Relaxed structures from a DFT study of AlCl adsorbed on Al/Ni-terminated NiAl(110) precovered with 10.7 O per nm²

They can include metastable forms and reference structures, such as a clean host or a free molecule. Learned potentials proposed many of the starting structures, and made any amorphous part.

A slab (Al33ClNi32O10), relaxed in rev-vdW-DF2 with the first 32 atoms held:
76
Lattice="9.9787 0 0 -3.3262 9.408 0 0 0 22.5" pbc="T T F"
Ni 0 0 6
Al 2.495 0 6
Ni 4.989 0 6
Al 7.484 0 6
Al -0.832 2.352 6
Ni 1.663 2.352 6
Al 4.158 2.352 6
Ni 6.652 2.352 6
Ni -1.663 4.704 6
Al 0.832 4.704 6
Ni 3.326 4.704 6
Al 5.821 4.704 6
Al -2.495 7.056 6
Ni 0 7.056 6
Al 2.495 7.056 6
Ni 4.989 7.056 6
Al 0.832 1.176 8.037
Ni 3.326 1.176 8.037
Al 5.821 1.176 8.037
Ni 8.316 1.176 8.037
Ni 0 3.528 8.037
Al 2.495 3.528 8.037
Ni 4.989 3.528 8.037
Al 7.484 3.528 8.037
Al -0.832 5.88 8.037
Ni 1.663 5.88 8.037
Al 4.158 5.88 8.037
Ni 6.653 5.88 8.037
Ni -1.663 8.232 8.037
Al 0.832 8.232 8.037
Ni 3.326 8.232 8.037
Al 5.821 8.232 8.037
Al 7.484 0 9.912
Al 0.832 4.704 9.912
Al 2.495 0 9.959
Al 4.172 2.372 10.027
Al 9.136 2.36 10.049
Al 5.821 4.704 10.039
Al 2.506 7.048 10.049
Al 7.47 7.036 10.028
Ni 6.651 2.394 10.136
Ni 3.366 4.716 10.136
Ni 8.275 4.691 10.136
Ni 4.991 7.014 10.136
Ni 0.031 0.017 10.179
Ni 1.658 2.317 10.179
Ni 0.006 7.091 10.179
Ni 1.632 9.391 10.179
Ni 3.309 1.15 11.806
Ni -1.645 8.257 11.806
Ni 8.16 0.949 11.872
Ni 4.997 3.537 11.917
Ni 0.162 3.751 11.872
Ni 1.502 5.657 11.873
Ni 6.646 5.87 11.917
Ni 3.484 8.459 11.873
Al 0.558 1.369 12.5
Al 1.106 8.038 12.501
Al 5.737 1.115 12.584
Al 2.466 3.428 12.584
Al -0.802 5.979 12.584
Al 5.905 8.292 12.585
Al 7.661 3.403 12.785
Al 3.982 6.004 12.787
O 9.118 2.373 13.05
O 2.525 7.034 13.051
O 6.17 2.651 13.328
O 3.771 4.347 13.328
O 7.872 5.059 13.328
O 5.474 6.755 13.329
O 4.316 0.244 13.39
O 2.119 1.799 13.39
O -0.455 7.609 13.39
O -2.653 9.163 13.39
Al 2.495 0 14.095
Cl 2.496 0 16.189

A slab (Al33ClNi32O10), relaxed in rev-vdW-DF2 with the first 32 atoms held:
76
Lattice="9.9787 0 0 -3.3262 9.408 0 0 0 22.5" pbc="T T F"
Ni 0 0 6
Al 2.495 0 6
Ni 4.989 0 6
Al 7.484 0 6
Al -0.832 2.352 6
Ni 1.663 2.352 6
Al 4.158 2.352 6
Ni 6.652 2.352 6
Ni -1.663 4.704 6
Al 0.832 4.704 6
Ni 3.326 4.704 6
Al 5.821 4.704 6
Al -2.495 7.056 6
Ni 0 7.056 6
Al 2.495 7.056 6
Ni 4.989 7.056 6
Al 0.832 1.176 8.037
Ni 3.326 1.176 8.037
Al 5.821 1.176 8.037
Ni 8.316 1.176 8.037
Ni 0 3.528 8.037
Al 2.495 3.528 8.037
Ni 4.989 3.528 8.037
Al 7.484 3.528 8.037
Al -0.832 5.88 8.037
Ni 1.663 5.88 8.037
Al 4.158 5.88 8.037
Ni 6.653 5.88 8.037
Ni -1.663 8.232 8.037
Al 0.832 8.232 8.037
Ni 3.326 8.232 8.037
Al 5.821 8.232 8.037
Al 0.86 4.74 9.939
Al 4.137 9.353 9.926
Al 2.487 0.014 9.998
Al 4.188 2.362 10.012
Al 2.497 7.046 9.998
Al 7.458 7.049 10.013
Ni 4.968 0.011 10.139
Al -0.831 2.36 10.092
Ni 6.677 2.375 10.126
Ni 3.373 4.684 10.111
Al 5.846 4.686 10.063
Ni 8.307 4.69 10.14
Ni 5.009 6.989 10.121
Ni -0.053 7.068 10.15
Ni 0.019 0.026 10.174
Ni 1.674 2.351 10.194
Ni 8.15 0.877 11.821
Ni 3.411 1.143 11.828
Ni 3.305 8.179 11.849
Ni -1.735 8.276 11.829
Ni 5.086 3.426 11.918
Ni 0.298 3.871 11.917
Ni 1.677 5.89 11.892
Ni 6.699 5.896 11.915
Al 0.96 8.177 12.328
Al 0.585 1.347 12.437
Al 4.15 5.893 12.483
Al 2.512 3.433 12.582
Al -0.706 6.015 12.626
Al 7.704 3.411 12.685
O -0.794 2.412 12.944
Al 6.006 0.872 13.217
Al 5.646 8.443 13.203
O 3.868 4.315 13.266
O 7.943 5.06 13.282
O 5.488 6.722 13.329
O 2.154 1.772 13.359
O 6.287 2.584 13.355
O -0.528 7.692 13.387
O 4.363 0.23 13.527
O -2.74 9.223 13.511
O 4.119 9.294 13.624
Al 2.474 0.03 14.142
Cl 2.461 0.045 16.24

A slab (Al32Ni32O10), relaxed in rev-vdW-DF2 with the first 32 atoms held:
74
Lattice="9.9787 0 0 -3.3262 9.408 0 0 0 22.5" pbc="T T F"
Ni 0 0 6
Al 2.495 0 6
Ni 4.989 0 6
Al 7.484 0 6
Al -0.832 2.352 6
Ni 1.663 2.352 6
Al 4.158 2.352 6
Ni 6.652 2.352 6
Ni -1.663 4.704 6
Al 0.832 4.704 6
Ni 3.326 4.704 6
Al 5.821 4.704 6
Al -2.495 7.056 6
Ni 0 7.056 6
Al 2.495 7.056 6
Ni 4.989 7.056 6
Al 0.832 1.176 8.037
Ni 3.326 1.176 8.037
Al 5.821 1.176 8.037
Ni 8.316 1.176 8.037
Ni 0 3.528 8.037
Al 2.495 3.528 8.037
Ni 4.989 3.528 8.037
Al 7.484 3.528 8.037
Al -0.832 5.88 8.037
Ni 1.663 5.88 8.037
Al 4.158 5.88 8.037
Ni 6.653 5.88 8.037
Ni -1.663 8.232 8.037
Al 0.832 8.232 8.037
Ni 3.326 8.232 8.037
Al 5.821 8.232 8.037
Al 2.495 0 10.023
Al 7.484 0 9.968
Al -0.831 2.352 10.025
Al 0.832 4.704 9.968
Al 5.821 4.704 10.023
Al 2.495 7.056 10.026
Ni 4.954 0.013 10.104
Ni 1.688 2.323 10.104
Al 4.158 2.352 10.066
Ni 6.628 2.381 10.105
Ni 3.361 4.69 10.104
Ni 8.28 4.717 10.105
Ni 5.014 7.027 10.104
Al -2.495 7.056 10.066
Ni -0.024 7.085 10.105
Ni -3.291 9.394 10.105
Ni 8.256 1.09 11.813
Ni 0.061 3.614 11.813
Ni 1.603 5.794 11.814
Ni 3.388 8.318 11.815
Ni 3.3 1.138 11.905
Ni 5.017 3.565 11.904
Ni 6.626 5.842 11.904
Ni -1.636 8.27 11.905
Al 5.851 1.155 12.414
Al 2.466 3.548 12.414
Al -0.802 5.859 12.414
Al 5.792 8.252 12.414
Al 0.556 1.371 13.078
Al 7.76 3.333 13.076
Al 3.883 6.074 13.077
Al 1.108 8.036 13.078
O 4.538 0.344 13.289
O 2.139 2.04 13.289
O 6.178 2.663 13.289
O 3.779 4.359 13.289
O 7.864 5.048 13.289
O 5.466 6.744 13.29
O -0.475 7.367 13.289
O -2.874 9.063 13.289
O -0.831 2.352 13.534
O 2.495 7.055 13.534
